Au9Zn2 (C2/m)

Au9Zn2 was built from Cu9Zn2 (C2/m; itself a constructed crystal) by replacing Cu by Au.

r2SCAN: meta-GGA DFT, gave the structure
HSE06: hybrid DFT, at the r2SCAN geometry
PBEsol: plane-wave DFT, relaxed for itself
MACE-MPA-0: machine-learned potential, relaxed for itself

Computing times, on virtual CPUs of a shared AMD EPYC server
Method | k-points | One run
r2SCAN | 9×6×9 | 2.9 min on 2 CPUs
PBEsol | 9×6×9 | 2.2 min on 2 CPUs
r2SCAN+rVV10 | 9×6×9 | 76 s on 2 CPUs
HSE06 | 9×6×9 | 1.9 min on 16 CPUs
MACE-MPA-0 | n/a | under 1 s on 1 CPU
One run is the wall time to compute the 11-atom cell from scratch, at fixed geometry with those k-points, plus any analysis of its bands, orbitals and charges, which differs between methods.

HSE06 tends to make a metal's bands too wide and its moments too large, so a GGA is often nearer to measurement. The density of states is a broadened average over interpolated bands, and can be 20% or more from the value at the Fermi level itself.

The crystal is monoclinic (C2/m). Its primitive cell in POSCAR format:
Au9Zn2
1.0
0 4.0995 0
-1.8393 0 6.2697
7.2888 -2.0498 -0.1325
Au Zn
9 2
Direct
0 0 0
0.0884 0.4481 0.1767
0.9116 0.5519 0.8233
0.184 0.9062 0.368
0.816 0.0938 0.632
0.2695 0.3648 0.5391
0.7305 0.6352 0.4609
0.454 0.253 0.908
0.546 0.747 0.092
0.3604 0.8104 0.7209
0.6396 0.1896 0.2791

Property | Method and value
Formation energy (eV/atom) | r2SCAN gives −0.095, PBEsol gives −0.100, MACE-MPA-0 gives −0.093
Volume per atom (Å³) | r2SCAN gives 16.94, PBEsol gives 16.49, MACE-MPA-0 gives 17.52
Bulk modulus (GPa) | MACE-MPA-0 gives 123
Density of states within 0.4 eV of E_F (states/eV per atom) | r2SCAN gives 0.27, HSE06 gives 0.23, PBEsol gives 0.28

It has no band gap in r2SCAN. It has none in HSE06 either.

At 0 K, MACE-MPA-0 finds no imaginary vibration in a supercell of 44 atoms.